Relaxed structures from a DFT study of Si on W's site in free-standing monolayer 2H-WSe2

They can include metastable forms and reference structures, such as a clean host or a free molecule. Learned potentials proposed many of the starting structures, and made any amorphous part.

A slab (Se72SiW35, charge +1, net moment 1 μB), relaxed in r2SCAN+rVV10:
108
Lattice="19.7951 0 0 -9.8975 17.143 0 0 0 19" pbc="T T F"
Se 3.304 1.904 7.845
Se 6.605 1.904 7.836
Se 9.897 1.905 7.828
Se 13.19 1.904 7.835
Se 16.492 1.904 7.844
Se -1.654 4.806 7.803
Se 1.655 4.806 7.804
Se 4.953 4.768 7.834
Se 8.249 4.761 7.835
Se 11.546 4.761 7.835
Se 14.843 4.768 7.833
Se -3.302 7.626 7.833
Se 0 7.63 7.84
Se 3.303 7.626 7.834
Se 6.6 7.616 7.83
Se 9.898 7.616 7.835
Se 13.196 7.616 7.83
Se -4.943 10.467 7.834
Se -1.646 10.477 7.829
Se 1.647 10.477 7.829
Se 4.944 10.466 7.834
Se 8.244 10.467 7.836
Se 11.552 10.467 7.835
Se -6.558 13.302 7.799
Se -3.29 13.327 7.842
Se 0 13.33 7.829
Se 3.29 13.327 7.842
Se 6.559 13.302 7.798
Se 9.898 13.328 7.849
Se -4.908 16.169 7.801
Se -1.641 16.19 7.834
Se 1.641 16.189 7.833
Se 4.909 16.169 7.8
Se 0.001 1.919 7.916
Se -8.236 16.177 7.918
Se 8.236 16.177 7.916
W 9.898 0.006 9.5
W 4.958 2.865 9.501
W 8.255 2.853 9.5
W 11.541 2.853 9.499
W 14.837 2.865 9.499
W -1.696 2.964 9.499
W 1.697 2.964 9.5
W -3.294 5.722 9.499
W 0 5.715 9.5
W 3.295 5.722 9.5
W 6.6 5.718 9.501
W 9.898 5.713 9.5
W 13.196 5.718 9.5
W -1.654 8.58 9.5
W 1.654 8.58 9.5
W 4.954 8.567 9.5
W 8.244 8.564 9.501
W 11.552 8.565 9.5
W 14.842 8.567 9.5
W -6.587 11.428 9.5
W -3.293 11.417 9.5
W 0 11.429 9.5
W 3.293 11.417 9.5
W 6.587 11.427 9.5
W 9.898 11.413 9.5
W -8.166 14.182 9.501
W 8.167 14.182 9.499
W -4.953 14.284 9.5
W -1.638 14.285 9.5
W 1.638 14.285 9.499
W 4.953 14.284 9.499
W -6.474 17.131 9.5
W -3.296 17.131 9.5
W 3.297 17.131 9.499
W 6.474 17.13 9.499
Si 9.898 17.137 9.498
Se 0 1.919 11.083
Se -8.236 16.178 11.083
Se 8.237 16.178 11.081
Se 3.304 1.904 11.156
Se 6.606 1.904 11.165
Se 9.898 1.905 11.171
Se 13.19 1.904 11.163
Se 16.492 1.904 11.154
Se -1.654 4.806 11.196
Se 1.655 4.806 11.196
Se 4.953 4.768 11.167
Se 8.25 4.761 11.166
Se 11.546 4.76 11.165
Se 14.843 4.768 11.166
Se -3.302 7.626 11.166
Se 0 7.63 11.16
Se 3.303 7.626 11.167
Se 6.6 7.616 11.171
Se 9.898 7.615 11.166
Se 13.196 7.616 11.17
Se -4.943 10.466 11.167
Se -1.646 10.477 11.171
Se 1.646 10.477 11.171
Se 4.943 10.467 11.167
Se 8.244 10.467 11.165
Se 11.552 10.467 11.165
Se -6.558 13.302 11.202
Se -3.289 13.327 11.158
Se 0 13.33 11.171
Se 3.29 13.327 11.157
Se 6.559 13.302 11.201
Se 9.897 13.328 11.151
Se -4.908 16.169 11.2
Se -1.641 16.189 11.166
Se 1.642 16.19 11.165
Se 4.909 16.169 11.198

A slab (Se72SiW35, charge +1, net moment 3 μB), relaxed in r2SCAN+rVV10:
108
Lattice="19.7951 0 0 -9.8975 17.143 0 0 0 19" pbc="T T F"
Se 3.302 1.908 7.842
Se 6.606 1.907 7.834
Se 9.897 1.909 7.829
Se 13.189 1.908 7.833
Se 16.494 1.909 7.841
Se -1.654 4.808 7.801
Se 1.654 4.807 7.802
Se 4.953 4.769 7.834
Se 8.249 4.765 7.834
Se 11.545 4.765 7.834
Se 14.842 4.77 7.833
Se -3.304 7.629 7.833
Se 0 7.632 7.84
Se 3.304 7.627 7.833
Se 6.6 7.62 7.829
Se 9.897 7.62 7.834
Se 13.194 7.621 7.829
Se -4.946 10.472 7.834
Se -1.647 10.48 7.829
Se 1.648 10.48 7.83
Se 4.946 10.471 7.834
Se 8.245 10.471 7.835
Se 11.55 10.472 7.835
Se -6.563 13.31 7.804
Se -3.291 13.331 7.841
Se 0 13.333 7.83
Se 3.291 13.33 7.841
Se 6.564 13.309 7.802
Se 9.899 13.332 7.843
Se -4.909 16.175 7.803
Se -1.642 16.193 7.834
Se 1.642 16.193 7.834
Se 4.908 16.175 7.802
Se 0 1.924 7.913
Se -8.232 16.183 7.914
Se 8.235 16.185 7.913
Si 0.004 0.003 9.498
W 9.897 0.009 9.499
W 4.959 2.865 9.5
W 8.254 2.857 9.499
W 11.542 2.858 9.499
W 14.836 2.866 9.499
W -1.7 2.969 9.499
W 1.7 2.968 9.5
W -3.294 5.724 9.499
W 0 5.715 9.499
W 3.294 5.723 9.499
W 6.6 5.722 9.499
W 9.897 5.716 9.499
W 13.195 5.723 9.499
W -1.655 8.583 9.499
W 1.655 8.582 9.499
W 4.955 8.57 9.5
W 8.244 8.569 9.5
W 11.551 8.57 9.5
W 14.84 8.57 9.499
W -6.59 11.433 9.501
W -3.294 11.422 9.5
W 0 11.431 9.499
W 3.294 11.422 9.5
W 6.59 11.432 9.5
W 9.897 11.418 9.501
W -8.177 14.19 9.501
W 8.18 14.189 9.5
W -4.951 14.289 9.501
W -1.639 14.288 9.5
W 1.64 14.288 9.499
W 4.951 14.289 9.5
W -6.479 17.134 9.501
W -3.296 17.136 9.5
W 3.296 17.137 9.499
W 6.479 17.135 9.498
Se 0 1.925 11.086
Se -8.232 16.184 11.087
Se 8.236 16.186 11.084
Se 3.301 1.909 11.157
Se 6.606 1.908 11.165
Se 9.898 1.909 11.17
Se 13.19 1.908 11.165
Se 16.493 1.909 11.157
Se -1.655 4.809 11.197
Se 1.654 4.808 11.197
Se 4.953 4.77 11.165
Se 8.249 4.765 11.165
Se 11.546 4.765 11.164
Se 14.842 4.771 11.164
Se -3.304 7.628 11.165
Se 0 7.632 11.158
Se 3.304 7.627 11.165
Se 6.6 7.62 11.17
Se 9.898 7.619 11.165
Se 13.195 7.62 11.17
Se -4.945 10.471 11.165
Se -1.647 10.48 11.169
Se 1.648 10.479 11.169
Se 4.946 10.471 11.166
Se 8.244 10.471 11.166
Se 11.55 10.471 11.166
Se -6.562 13.31 11.199
Se -3.29 13.33 11.159
Se 0 13.333 11.169
Se 3.29 13.33 11.159
Se 6.564 13.31 11.197
Se 9.897 13.332 11.159
Se -4.909 16.175 11.199
Se -1.641 16.194 11.166
Se 1.642 16.194 11.165
Se 4.909 16.176 11.197

A slab (Se72SiW35, charge +1, net moment 1 μB), relaxed in HSE06:
108
Lattice="19.7233 0 0 -9.8616 17.0809 0 0 0 19" pbc="T T F"
Se 0.029 2.082 7.645
Se 8.121 16.037 7.638
Se 16.365 1.938 7.687
Se -1.672 4.81 7.747
Se 4.886 16.13 7.749
Se 9.838 1.898 7.828
Se 13.107 1.905 7.787
Se 8.206 4.737 7.846
Se 1.666 4.827 7.752
Se 11.484 4.753 7.815
Se 14.763 4.778 7.785
Se -3.303 7.622 7.803
Se -0.006 7.623 7.805
Se 3.299 7.599 7.828
Se 6.575 7.582 7.83
Se 9.859 7.592 7.839
Se 13.137 7.605 7.826
Se 1.64 10.445 7.813
Se 4.93 10.426 7.82
Se 8.231 10.429 7.835
Se -1.65 10.455 7.829
Se 6.539 13.233 7.755
Se -0.012 13.287 7.829
Se 3.271 13.28 7.805
Se 1.621 16.132 7.806
Se 3.273 1.813 7.941
Se 6.558 1.881 7.869
Se 4.933 4.715 7.851
Se 11.519 10.44 7.859
Se -4.933 10.45 7.851
Se -6.557 13.303 7.904
Se -3.299 13.292 7.88
Se 9.934 13.281 7.882
Se -4.959 16.108 7.91
Se -1.66 16.13 7.861
Se -8.365 16.205 8.219
Si 19.187 0.333 9.103
W 13.144 -0.001 9.447
W 16.398 0.054 9.355
W 14.776 2.858 9.421
W 17.998 2.884 9.355
W 1.659 2.997 9.442
W -3.298 5.713 9.446
W 0 5.699 9.441
W 4.942 14.239 9.437
W 8.163 14.151 9.421
W 9.871 0.004 9.494
W 4.935 2.838 9.543
W 8.212 2.838 9.512
W 11.492 2.853 9.474
W 3.275 5.692 9.487
W 6.564 5.696 9.505
W 9.857 5.692 9.496
W 13.135 5.697 9.473
W -1.654 8.546 9.475
W 4.938 8.54 9.49
W 8.21 8.533 9.499
W 11.505 8.536 9.505
W 14.791 8.536 9.492
W 1.642 8.552 9.477
W -6.559 11.375 9.54
W -3.28 11.376 9.517
W 0.007 11.388 9.489
W 3.286 11.386 9.475
W 6.569 11.389 9.478
W 9.864 11.368 9.517
W -1.628 14.228 9.519
W 1.642 14.24 9.476
W -3.285 17.075 9.548
W -8.145 14.149 9.646
W -4.913 14.228 9.585
W -6.474 16.988 9.702
Se 0.031 1.852 10.916
Se 8.374 16.157 10.901
Se 13.159 1.901 11.108
Se 16.431 1.901 11.062
Se -1.657 4.718 11.081
Se 11.508 4.741 11.147
Se 14.792 4.737 11.108
Se -3.284 7.577 11.139
Se -0.01 7.587 11.122
Se 3.283 7.6 11.144
Se 1.652 10.44 11.148
Se 4.928 10.445 11.144
Se 3.304 13.301 11.119
Se 6.552 13.295 11.134
Se 1.671 16.137 11.138
Se 4.978 16.158 11.078
Se 3.233 1.934 11.194
Se 6.587 1.903 11.2
Se 9.877 1.9 11.159
Se 8.217 4.747 11.164
Se 1.615 4.8 11.16
Se 4.919 4.759 11.172
Se 6.568 7.593 11.166
Se 9.856 7.584 11.162
Se 13.151 7.575 11.154
Se -4.911 10.404 11.181
Se -1.625 10.423 11.158
Se 8.198 10.43 11.16
Se 11.502 10.415 11.184
Se -3.239 13.254 11.201
Se 0.029 13.28 11.16
Se 9.811 13.268 11.178
Se -1.601 16.129 11.179
Se -6.505 13.205 11.275
Se -4.802 16.088 11.301
Se -8.044 16.017 11.362

A slab (Se72SiW35, charge +1, net moment 1 μB), relaxed in HSE06:
108
Lattice="19.7233 0 0 -9.8616 17.0809 0 0 0 19" pbc="T T F"
Se 3.295 1.9 7.849
Se 6.583 1.897 7.839
Se 9.862 1.899 7.832
Se 13.141 1.897 7.839
Se 16.43 1.899 7.85
Se 8.22 4.744 7.838
Se 11.504 4.744 7.838
Se -1.649 4.79 7.807
Se 1.649 4.79 7.807
Se 4.935 4.753 7.837
Se 14.789 4.752 7.837
Se -3.291 7.599 7.837
Se 0 7.602 7.843
Se 3.291 7.599 7.837
Se 6.576 7.589 7.833
Se 9.862 7.588 7.838
Se 13.148 7.589 7.833
Se -4.925 10.429 7.837
Se -1.64 10.44 7.833
Se 1.641 10.44 7.833
Se 4.925 10.429 7.837
Se 8.213 10.429 7.838
Se 11.51 10.429 7.838
Se -6.536 13.255 7.803
Se -3.279 13.28 7.845
Se 0 13.282 7.833
Se 3.279 13.279 7.845
Se 6.536 13.255 7.803
Se -4.89 16.112 7.804
Se -1.635 16.131 7.837
Se 1.635 16.131 7.837
Se 4.89 16.112 7.804
Se 0 1.91 7.923
Se 9.862 13.277 7.852
Se -8.208 16.122 7.923
Se 8.208 16.121 7.923
W 9.862 0.006 9.5
W 8.225 2.844 9.5
W 11.499 2.844 9.5
W 4.944 2.857 9.5
W 14.78 2.856 9.5
W -1.69 2.956 9.501
W 1.691 2.956 9.5
W -3.282 5.703 9.5
W 0 5.694 9.5
W 3.283 5.703 9.5
W 6.575 5.698 9.5
W 9.862 5.693 9.5
W 13.148 5.698 9.5
W -1.648 8.549 9.5
W 1.648 8.549 9.5
W 4.936 8.537 9.5
W 8.214 8.534 9.5
W 11.51 8.534 9.5
W 14.788 8.537 9.5
W -6.562 11.386 9.5
W -3.282 11.377 9.5
W 0 11.388 9.5
W 3.282 11.377 9.5
W 6.562 11.386 9.5
W 9.861 11.369 9.5
W -8.139 14.132 9.5
W 8.14 14.132 9.5
W -4.935 14.234 9.5
W -1.633 14.234 9.5
W 1.633 14.233 9.5
W 4.935 14.234 9.5
W -6.45 17.068 9.5
W -3.284 17.069 9.5
W 3.284 17.069 9.5
W 6.45 17.068 9.5
Si 9.861 17.076 9.5
Se 0 1.911 11.078
Se 9.862 13.277 11.148
Se -8.208 16.123 11.076
Se 8.209 16.122 11.076
Se 3.295 1.9 11.151
Se 6.583 1.897 11.161
Se 9.862 1.899 11.168
Se 13.141 1.897 11.161
Se 16.429 1.899 11.151
Se 8.22 4.744 11.162
Se 11.504 4.744 11.161
Se -1.649 4.79 11.194
Se 1.649 4.79 11.193
Se 4.935 4.753 11.163
Se 14.789 4.753 11.163
Se -3.291 7.599 11.163
Se 0 7.602 11.156
Se 3.291 7.599 11.163
Se 6.576 7.589 11.167
Se 9.862 7.588 11.162
Se 13.148 7.589 11.167
Se -4.925 10.429 11.163
Se -1.64 10.44 11.167
Se 1.641 10.44 11.167
Se 4.925 10.429 11.163
Se 8.213 10.429 11.162
Se 11.51 10.429 11.162
Se -6.536 13.255 11.197
Se -3.279 13.279 11.155
Se 0 13.282 11.167
Se 3.279 13.279 11.155
Se 6.536 13.255 11.197
Se -4.89 16.112 11.196
Se -1.635 16.131 11.163
Se 1.635 16.131 11.163
Se 4.89 16.112 11.196

A slab (Se72SiW35, charge +1, net moment 3 μB), relaxed in HSE06:
108
Lattice="19.7233 0 0 -9.8616 17.0809 0 0 0 19" pbc="T T F"
Se 3.293 1.902 7.848
Se 6.584 1.898 7.837
Se 9.862 1.9 7.832
Se 13.141 1.898 7.838
Se 16.431 1.901 7.849
Se 8.22 4.746 7.838
Se 11.505 4.746 7.838
Se -1.648 4.79 7.806
Se 1.649 4.79 7.805
Se 4.936 4.752 7.837
Se 14.789 4.752 7.838
Se -3.291 7.599 7.837
Se 0.001 7.602 7.844
Se 3.292 7.599 7.837
Se 6.577 7.591 7.833
Se 9.862 7.59 7.838
Se 13.148 7.591 7.832
Se -4.926 10.431 7.837
Se -1.641 10.44 7.833
Se 1.642 10.44 7.833
Se 4.927 10.431 7.837
Se 8.214 10.431 7.837
Se 11.51 10.431 7.837
Se -6.538 13.258 7.805
Se -3.278 13.28 7.844
Se 0 13.282 7.833
Se 3.279 13.28 7.844
Se 6.538 13.258 7.805
Se 9.862 13.279 7.848
Se -4.889 16.114 7.805
Se -1.634 16.132 7.837
Se 1.635 16.132 7.837
Se 4.889 16.114 7.805
Se 0 1.912 7.922
Se -8.205 16.124 7.921
Se 8.205 16.124 7.921
Si 0 0 9.499
W 9.862 0.006 9.5
W 8.225 2.845 9.499
W 11.5 2.845 9.5
W 4.946 2.855 9.5
W 14.779 2.855 9.5
W -1.693 2.959 9.501
W 1.695 2.959 9.5
W -3.281 5.703 9.5
W 0.001 5.693 9.5
W 3.282 5.702 9.5
W 6.576 5.7 9.5
W 9.862 5.694 9.5
W 13.148 5.7 9.5
W -1.648 8.549 9.5
W 1.649 8.549 9.5
W 4.937 8.537 9.5
W 8.214 8.537 9.5
W 11.511 8.537 9.5
W 14.788 8.538 9.5
W -6.563 11.388 9.5
W -3.281 11.379 9.5
W 0 11.387 9.5
W 3.283 11.379 9.5
W 6.565 11.388 9.5
W 9.862 11.371 9.5
W -8.146 14.135 9.5
W 8.147 14.135 9.5
W -4.932 14.235 9.5
W -1.633 14.234 9.5
W 1.634 14.234 9.5
W 4.932 14.235 9.5
W -6.452 17.069 9.5
W -3.282 17.072 9.5
W 3.283 17.072 9.5
W 6.453 17.069 9.5
Se 0.001 1.914 11.08
Se -8.204 16.125 11.078
Se 8.206 16.125 11.078
Se 3.294 1.902 11.152
Se 6.584 1.898 11.162
Se 9.862 1.9 11.167
Se 13.141 1.898 11.162
Se 16.431 1.901 11.152
Se 8.22 4.746 11.161
Se 11.504 4.746 11.161
Se -1.648 4.791 11.195
Se 1.65 4.79 11.195
Se 4.936 4.752 11.162
Se 14.789 4.753 11.162
Se -3.291 7.6 11.163
Se 0.001 7.602 11.156
Se 3.292 7.599 11.163
Se 6.577 7.591 11.167
Se 9.862 7.59 11.161
Se 13.148 7.591 11.167
Se -4.926 10.431 11.162
Se -1.641 10.44 11.166
Se 1.642 10.44 11.166
Se 4.927 10.431 11.163
Se 8.214 10.431 11.162
Se 11.51 10.431 11.162
Se -6.537 13.258 11.194
Se -3.278 13.28 11.155
Se 0 13.282 11.166
Se 3.278 13.28 11.156
Se 6.539 13.258 11.195
Se 9.862 13.279 11.151
Se -4.889 16.114 11.195
Se -1.634 16.132 11.163
Se 1.635 16.132 11.163
Se 4.89 16.114 11.195

A slab (Se72SiW35, charge +1, net moment 1 μB), relaxed in HSE06:
108
Lattice="19.7233 0 0 -9.8616 17.0809 0 0 0 19" pbc="T T F"
Se 3.292 1.901 7.85
Se 6.584 1.896 7.837
Se 9.861 1.899 7.833
Se 13.139 1.898 7.838
Se 8.219 4.745 7.838
Se 11.503 4.746 7.838
Se -1.65 4.792 7.803
Se 1.647 4.789 7.804
Se 4.935 4.751 7.839
Se 14.787 4.753 7.838
Se -3.292 7.6 7.837
Se 0 7.601 7.845
Se 3.291 7.598 7.837
Se 6.576 7.59 7.832
Se 9.861 7.59 7.838
Se 13.146 7.591 7.833
Se -4.926 10.431 7.838
Se -1.641 10.44 7.833
Se 1.641 10.439 7.833
Se 4.926 10.43 7.837
Se 8.214 10.431 7.839
Se 11.51 10.43 7.837
Se -6.537 13.257 7.807
Se -3.278 13.279 7.844
Se 0 13.281 7.833
Se 3.279 13.28 7.845
Se 6.538 13.259 7.804
Se 9.86 13.277 7.85
Se -4.888 16.113 7.806
Se -1.635 16.13 7.837
Se 1.634 16.131 7.837
Se 4.886 16.113 7.803
Se -0.004 1.91 7.924
Se 16.43 1.901 7.852
Se -8.205 16.123 7.922
Se 8.205 16.127 7.923
Si -0.001 0.001 9.5
W 9.861 0.005 9.5
W 8.223 2.844 9.5
W 11.498 2.845 9.5
W 4.946 2.852 9.5
W 14.777 2.855 9.5
W -1.693 2.965 9.5
W 1.695 2.96 9.5
W -3.282 5.704 9.5
W -0.002 5.689 9.5
W 3.279 5.701 9.5
W 6.575 5.7 9.5
W 9.861 5.693 9.5
W 13.146 5.7 9.5
W -1.649 8.55 9.5
W 1.649 8.549 9.5
W 4.937 8.536 9.5
W 8.212 8.535 9.5
W 11.509 8.537 9.5
W 14.787 8.537 9.5
W -6.564 11.386 9.501
W -3.281 11.378 9.5
W 0.001 11.386 9.5
W 3.282 11.377 9.5
W 6.563 11.389 9.5
W 9.864 11.37 9.501
W -8.146 14.138 9.501
W 8.145 14.131 9.5
W -4.93 14.233 9.501
W -1.634 14.232 9.5
W 1.632 14.234 9.5
W 4.934 14.237 9.5
W -6.455 17.065 9.501
W -3.281 17.071 9.5
W 3.281 17.07 9.5
W 6.447 17.064 9.499
Se -0.004 1.911 11.078
Se 16.429 1.901 11.148
Se -8.205 16.124 11.079
Se 8.206 16.128 11.076
Se 3.292 1.902 11.151
Se 6.584 1.897 11.163
Se 9.861 1.899 11.167
Se 13.139 1.898 11.162
Se 8.219 4.745 11.162
Se 11.503 4.745 11.162
Se -1.65 4.793 11.197
Se 1.647 4.789 11.196
Se 4.935 4.751 11.161
Se 14.787 4.753 11.162
Se -3.292 7.6 11.163
Se 0 7.601 11.155
Se 3.291 7.598 11.163
Se 6.575 7.59 11.168
Se 9.861 7.589 11.162
Se 13.147 7.591 11.167
Se -4.926 10.43 11.163
Se -1.64 10.439 11.167
Se 1.641 10.439 11.167
Se 4.926 10.43 11.163
Se 8.214 10.43 11.162
Se 11.51 10.43 11.164
Se -6.537 13.257 11.194
Se -3.277 13.279 11.157
Se 0 13.281 11.167
Se 3.279 13.28 11.155
Se 6.538 13.259 11.196
Se 9.86 13.277 11.152
Se -4.888 16.113 11.195
Se -1.634 16.13 11.163
Se 1.633 16.131 11.163
Se 4.886 16.113 11.197

A slab (Se72SiW35, net moment 2 μB), relaxed in HSE06:
108
Lattice="19.7233 0 0 -9.8616 17.0809 0 0 0 19" pbc="T T F"
Se 16.375 1.933 7.696
Se 0.028 2.043 7.657
Se -1.665 4.796 7.743
Se 1.667 4.813 7.748
Se 6.527 13.231 7.749
Se 8.106 16.036 7.658
Se 4.875 16.125 7.743
Se 6.571 1.884 7.847
Se 9.843 1.898 7.816
Se 13.111 1.903 7.78
Se 4.937 4.732 7.829
Se 8.212 4.742 7.828
Se 11.488 4.754 7.806
Se 14.769 4.774 7.78
Se -3.298 7.615 7.796
Se -0.004 7.614 7.796
Se 3.296 7.602 7.81
Se 6.578 7.59 7.819
Se 9.861 7.598 7.828
Se 13.139 7.608 7.816
Se 1.638 10.442 7.804
Se 4.926 10.426 7.81
Se 8.232 10.44 7.829
Se 11.516 10.448 7.847
Se -4.933 10.451 7.838
Se -1.65 10.451 7.817
Se -0.014 13.284 7.817
Se 3.266 13.277 7.797
Se -1.655 16.127 7.838
Se 1.618 16.13 7.796
Se 3.308 1.831 7.885
Se -6.565 13.311 7.89
Se -3.297 13.291 7.861
Se 9.93 13.301 7.886
Se -4.949 16.11 7.89
Se -8.384 16.227 8.21
Si 19.191 0.309 9.149
W 16.372 0.041 9.361
W 14.776 2.856 9.417
W 18.012 2.881 9.36
W 1.683 2.96 9.421
W -3.291 5.705 9.439
W -0.001 5.694 9.432
W 8.14 14.145 9.422
W 4.93 14.235 9.433
W 3.275 17.078 9.44
W 9.866 0.001 9.48
W 4.941 2.847 9.51
W 8.217 2.845 9.494
W 11.495 2.853 9.463
W 3.28 5.704 9.47
W 6.571 5.699 9.487
W 9.859 5.696 9.483
W 13.139 5.7 9.463
W -4.93 8.536 9.48
W -1.65 8.544 9.465
W 1.644 8.547 9.465
W 4.932 8.539 9.478
W 8.212 8.541 9.487
W 11.506 8.542 9.494
W -6.559 11.379 9.523
W -3.278 11.378 9.502
W 0.003 11.385 9.477
W 3.282 11.384 9.466
W 6.561 11.388 9.47
W 9.866 11.378 9.51
W -1.631 14.23 9.502
W 1.637 14.238 9.465
W -3.272 17.071 9.523
W -8.139 14.178 9.641
W -4.912 14.223 9.562
W -6.487 17.04 9.641
Se 0.041 1.814 10.916
Se 8.312 16.139 10.916
Se 9.874 1.901 11.142
Se 13.156 1.9 11.1
Se 16.431 1.901 11.059
Se -1.648 4.714 11.079
Se 8.218 4.75 11.148
Se 11.509 4.743 11.133
Se 14.795 4.737 11.1
Se 1.623 4.778 11.133
Se 4.923 4.762 11.149
Se -3.281 7.575 11.127
Se -0.006 7.58 11.111
Se 3.282 7.598 11.134
Se 6.569 7.595 11.149
Se 9.857 7.589 11.148
Se 13.153 7.58 11.142
Se -1.627 10.422 11.145
Se 1.647 10.436 11.135
Se 4.922 10.44 11.134
Se 8.199 10.436 11.149
Se 0.022 13.278 11.146
Se 3.293 13.296 11.111
Se 6.535 13.286 11.134
Se 1.66 16.135 11.127
Se 4.955 16.151 11.081
Se 3.264 1.942 11.167
Se 6.587 1.905 11.172
Se -4.911 10.409 11.164
Se 11.506 10.424 11.172
Se -3.243 13.259 11.183
Se 9.812 13.283 11.168
Se -1.608 16.129 11.164
Se -6.502 13.213 11.255
Se -8.054 16.038 11.343
Se -4.832 16.105 11.255

A slab (Se72SiW35), relaxed in HSE06:
108
Lattice="19.7233 0 0 -9.8616 17.0809 0 0 0 19" pbc="T T F"
Se 16.376 1.929 7.704
Se 0.032 2.105 7.663
Se 8.148 16.035 7.653
Se 9.84 1.894 7.839
Se 13.115 1.9 7.801
Se 11.488 4.746 7.826
Se -1.669 4.821 7.76
Se 1.666 4.844 7.762
Se 14.77 4.774 7.796
Se -3.301 7.626 7.814
Se -0.006 7.632 7.814
Se 3.298 7.606 7.835
Se 6.572 7.576 7.838
Se 9.86 7.583 7.842
Se 13.141 7.6 7.836
Se 4.926 10.426 7.821
Se 8.222 10.416 7.837
Se -1.65 10.459 7.839
Se 1.639 10.45 7.823
Se 6.555 13.236 7.773
Se 9.93 13.241 7.844
Se -0.01 13.29 7.838
Se 3.278 13.281 7.815
Se 1.63 16.131 7.819
Se 4.903 16.128 7.761
Se 6.55 1.879 7.877
Se 4.926 4.713 7.86
Se 8.205 4.731 7.854
Se -4.931 10.45 7.854
Se 11.525 10.428 7.863
Se -6.561 13.294 7.909
Se -3.301 13.29 7.885
Se -4.967 16.109 7.911
Se -1.66 16.128 7.87
Se 3.254 1.809 7.963
Se -8.386 16.19 8.213
Si 19.231 0.328 9.106
W 16.418 0.045 9.368
W 14.785 2.855 9.433
W 18.002 2.898 9.368
W 8.217 14.141 9.425
W 4.948 14.238 9.445
W 9.873 0.001 9.503
W 8.21 2.833 9.519
W 11.495 2.848 9.484
W 1.645 3.021 9.459
W -3.296 5.718 9.457
W 0.003 5.716 9.453
W 3.276 5.704 9.497
W 6.561 5.689 9.512
W 9.857 5.687 9.503
W 13.14 5.692 9.482
W -4.931 8.54 9.5
W 4.936 8.545 9.496
W 8.212 8.522 9.501
W 11.503 8.525 9.509
W -1.653 8.552 9.485
W 1.642 8.558 9.486
W -6.552 11.371 9.54
W -3.283 11.377 9.524
W 0.006 11.393 9.499
W 3.289 11.385 9.483
W 6.56 11.379 9.48
W 9.859 11.361 9.509
W -1.631 14.226 9.526
W 1.647 14.238 9.485
W 3.295 17.076 9.459
W 4.928 2.836 9.551
W 11.512 14.127 9.608
W -4.913 14.231 9.584
W -3.289 17.072 9.552
W -6.496 16.968 9.704
Se 0.029 1.889 10.928
Se 8.436 16.155 10.89
Se 13.166 1.897 11.117
Se 16.443 1.895 11.072
Se -1.654 4.731 11.093
Se 14.797 4.735 11.118
Se -3.285 7.583 11.149
Se -0.009 7.599 11.134
Se 3.313 13.3 11.127
Se 6.573 13.294 11.125
Se 1.677 16.135 11.146
Se 4.994 16.152 11.089
Se 3.221 1.927 11.194
Se 6.58 1.898 11.204
Se 9.875 1.896 11.166
Se 8.215 4.743 11.169
Se 11.51 4.737 11.154
Se 1.618 4.822 11.174
Se 4.916 4.757 11.179
Se 3.285 7.609 11.152
Se 6.567 7.59 11.168
Se 9.855 7.579 11.168
Se 13.151 7.574 11.159
Se -4.915 10.41 11.189
Se -1.627 10.43 11.166
Se 1.652 10.446 11.155
Se 4.929 10.446 11.153
Se 8.197 10.422 11.156
Se 11.5 10.412 11.179
Se 9.81 13.236 11.182
Se -3.249 13.256 11.205
Se 0.029 13.283 11.168
Se -1.605 16.128 11.183
Se -6.542 13.226 11.253
Se -8.074 16.026 11.347
Se -4.814 16.085 11.3
